Relaxed crystal structures

MnSeO4 (Cmcm), relaxed in HSE06:
{"group": "Cmcm", "cell": {"a": 5.554, "b": 8.419, "c": 6.902}, "sites": [["Mn", "4a", 0, 0, 0], ["Se", "4c", 0, 0.3501, 0.25], ["O", "8f", 0, 0.2447, 0.0536], ["O", "8g", 0.2422, 0.465, 0.25]]}

Mn5TiO12 (Cmmm), relaxed in HSE06:
{"group": "Cmmm", "cell": {"a": 6.242, "b": 6.221, "c": 8.615}, "sites": [["Ti", "2a", 0, 0, 0], ["Mn", "4k", 0, 0, 0.3357], ["Mn", "4l", 0, 0.5, 0.1692], ["Mn", "2c", 0.5, 0, 0.5], ["O", "4g", 0.3119, 0, 0], ["O", "8o", 0.3051, 0, 0.3351], ["O", "8n", 0, 0.1973, 0.1714], ["O", "4j", 0, 0.1945, 0.5]]}

Mn5TiO12 (C2/m), relaxed in HSE06:
{"group": "C2/m", "cell": {"a": 8.486, "b": 6.22, "c": 6.873, "beta": 112.69}, "sites": [["Ti", "2a", 0, 0, 0], ["Mn", "4i", 0.3353, 0, 0.3337], ["Mn", "2c", 0, 0, 0.5], ["Mn", "4i", 0.3323, 0, 0.8287], ["O", "4i", 0.1036, 0, 0.7912], ["O", "4i", 0.7685, 0, 0.4657], ["O", "4i", 0.4356, 0, 0.1286], ["O", "8j", 0.1713, 0.1973, 0.1707], ["O", "4h", 0, 0.3054, 0.5]]}

Mn3TaO8 (C2/m), relaxed in HSE06:
{"group": "C2/m", "cell": {"a": 9.126, "b": 5.828, "c": 4.572, "beta": 91.73}, "sites": [["Mn", "2a", 0, 0, 0], ["Mn", "4f", 0.25, 0.25, 0.5], ["Ta", "2b", 0, 0.5, 0], ["O", "4i", 0.1632, 0, 0.6804], ["O", "4i", 0.3473, 0, 0.3122], ["O", "8j", 0.1007, 0.247, 0.2001]]}

Mn5GeO12 (Cmmm), relaxed in r2SCAN:
{"group": "Cmmm", "cell": {"a": 6.212, "b": 6.201, "c": 8.599}, "sites": [["Ge", "2a", 0, 0, 0], ["Mn", "4k", 0, 0, 0.3343], ["Mn", "4l", 0, 0.5, 0.1671], ["Mn", "2c", 0.5, 0, 0.5], ["O", "4g", 0.3059, 0, 0], ["O", "8o", 0.3049, 0, 0.3337], ["O", "8n", 0, 0.1942, 0.1665], ["O", "4j", 0, 0.1953, 0.5]]}

Mn5GeO12 (Cmmm), relaxed in HSE06:
{"group": "Cmmm", "cell": {"a": 6.197, "b": 18.553, "c": 2.857}, "sites": [["Ge", "2a", 0, 0, 0], ["Mn", "4i", 0, 0.3334, 0], ["Mn", "2c", 0.5, 0, 0.5], ["Mn", "4j", 0, 0.1669, 0.5], ["O", "4g", 0.3062, 0, 0], ["O", "8p", 0.3056, 0.3332, 0], ["O", "4j", 0, 0.0649, 0.5], ["O", "4j", 0, 0.2686, 0.5], ["O", "4j", 0, 0.3982, 0.5]]}

MnMoO4 (Cm), relaxed in HSE06:
{"group": "Cm", "cell": {"a": 9.271, "b": 6.569, "c": 6.312, "beta": 131.18}, "sites": [["Mn", "2a", 0, 0, 0], ["Mn", "2a", 0.4824, 0, 0.7371], ["Mo", "2a", 0.0222, 0, 0.5322], ["Mo", "2a", 0.5118, 0, 0.2933], ["O", "2a", 0.2727, 0, 0.7822], ["O", "2a", 0.2949, 0, 0.2397], ["O", "2a", 0.6393, 0, 0.168], ["O", "2a", 0.6863, 0, 0.6594], ["O", "4b", 0.4703, 0.3061, 0.6721], ["O", "4b", 0.4873, 0.3037, 0.2601]]}

MnTeO4 (P2/c), relaxed in HSE06:
{"group": "P2/c", "cell": {"a": 4.855, "b": 5.727, "c": 5.104, "beta": 93.92}, "sites": [["Mn", "2f", 0.5, 0.6547, 0.25], ["Te", "2e", 0, 0.1587, 0.25], ["O", "4g", 0.2086, 0.1023, 0.9389], ["O", "4g", 0.2543, 0.3677, 0.3971]]}

Mn3NbO8 (P2), relaxed in HSE06:
{"group": "P2", "cell": {"a": 4.482, "b": 5.454, "c": 4.864, "beta": 87.28}, "sites": [["Mn", "1a", 0, 0.16, 0], ["Nb", "1b", 0, 0.8396, 0.5], ["Mn", "1c", 0.5, 0.6274, 0], ["Mn", "1d", 0.5, 0.3527, 0.5], ["O", "2e", 0.2836, 0.3855, 0.1852], ["O", "2e", 0.2765, 0.6073, 0.6793], ["O", "2e", 0.2291, 0.1202, 0.6658], ["O", "2e", 0.241, 0.8653, 0.167]]}

Mn3NbO8 (P1), relaxed in HSE06:
{"group": "P1", "cell": {"a": 4.479, "b": 5.447, "c": 4.877, "alpha": 88.89, "beta": 87.33, "gamma": 88.3}, "sites": [["Mn", "1a", 0, 0.16, 0], ["Nb", "1a", -0.0165, 0.8387, 0.5019], ["Mn", "1a", 0.4919, 0.629, 0.0063], ["Mn", "1a", 0.4909, 0.352, 0.5078], ["O", "1a", 0.2752, 0.3987, 0.2001], ["O", "1a", 0.7118, 0.3775, 0.8296], ["O", "1a", 0.2697, 0.6063, 0.6884], ["O", "1a", 0.7161, 0.6101, 0.3279], ["O", "1a", 0.2238, 0.1192, 0.6631], ["O", "1a", 0.7616, 0.1214, 0.3367], ["O", "1a", 0.2288, 0.8792, 0.1597], ["O", "1a", 0.7469, 0.8569, 0.8267]]}

Mn3NbO8 (C2/m), relaxed in HSE06:
{"group": "C2/m", "cell": {"a": 9.138, "b": 5.797, "c": 4.578, "beta": 91.73}, "sites": [["Mn", "2a", 0, 0, 0], ["Mn", "4f", 0.25, 0.25, 0.5], ["Nb", "2b", 0, 0.5, 0], ["O", "4i", 0.163, 0, 0.6782], ["O", "4i", 0.3472, 0, 0.3128], ["O", "8j", 0.101, 0.2481, 0.1991]]}

Mn3NbO8 (Immm), relaxed in HSE06:
{"group": "Immm", "cell": {"a": 5.833, "b": 6.352, "c": 6.536}, "sites": [["Mn", "2a", 0, 0, 0], ["Mn", "4f", 0.2529, 0.5, 0], ["Nb", "2b", 0, 0.5, 0.5], ["O", "4i", 0, 0, 0.3208], ["O", "4j", 0.5, 0, 0.3075], ["O", "8n", 0.2465, 0.2004, 0]]}

Mn3TaO8 (P1), relaxed in HSE06:
{"group": "P1", "cell": {"a": 4.479, "b": 5.447, "c": 4.882, "alpha": 88.93, "beta": 87.43, "gamma": 88.49}, "sites": [["Mn", "1a", 0, 0.16, 0], ["Ta", "1a", -0.0101, 0.8395, 0.5025], ["Mn", "1a", 0.496, 0.63, 0.0055], ["Mn", "1a", 0.4944, 0.3523, 0.506], ["O", "1a", 0.2783, 0.3985, 0.1995], ["O", "1a", 0.7145, 0.3785, 0.8289], ["O", "1a", 0.272, 0.6058, 0.6872], ["O", "1a", 0.7193, 0.6098, 0.3282], ["O", "1a", 0.2246, 0.1184, 0.6626], ["O", "1a", 0.7634, 0.1215, 0.3364], ["O", "1a", 0.2315, 0.8791, 0.1592], ["O", "1a", 0.7474, 0.8582, 0.8293]]}

Mn3TaO8 (Immm), relaxed in HSE06:
{"group": "Immm", "cell": {"a": 5.848, "b": 6.351, "c": 6.537}, "sites": [["Mn", "2a", 0, 0, 0], ["Mn", "4f", 0.2529, 0.5, 0], ["Ta", "2b", 0, 0.5, 0.5], ["O", "4i", 0, 0, 0.3212], ["O", "4j", 0.5, 0, 0.3072], ["O", "8n", 0.2458, 0.2006, 0]]}

Mn3TaO8 (Cmmm), relaxed in HSE06:
{"group": "Cmmm", "cell": {"a": 6.537, "b": 6.353, "c": 5.848}, "sites": [["Mn", "2a", 0, 0, 0], ["Ta", "2d", 0, 0, 0.5], ["Mn", "4l", 0, 0.5, 0.2415], ["O", "4g", 0.32, 0, 0], ["O", "4h", 0.3083, 0, 0.5], ["O", "8n", 0, 0.2006, 0.2461]]}
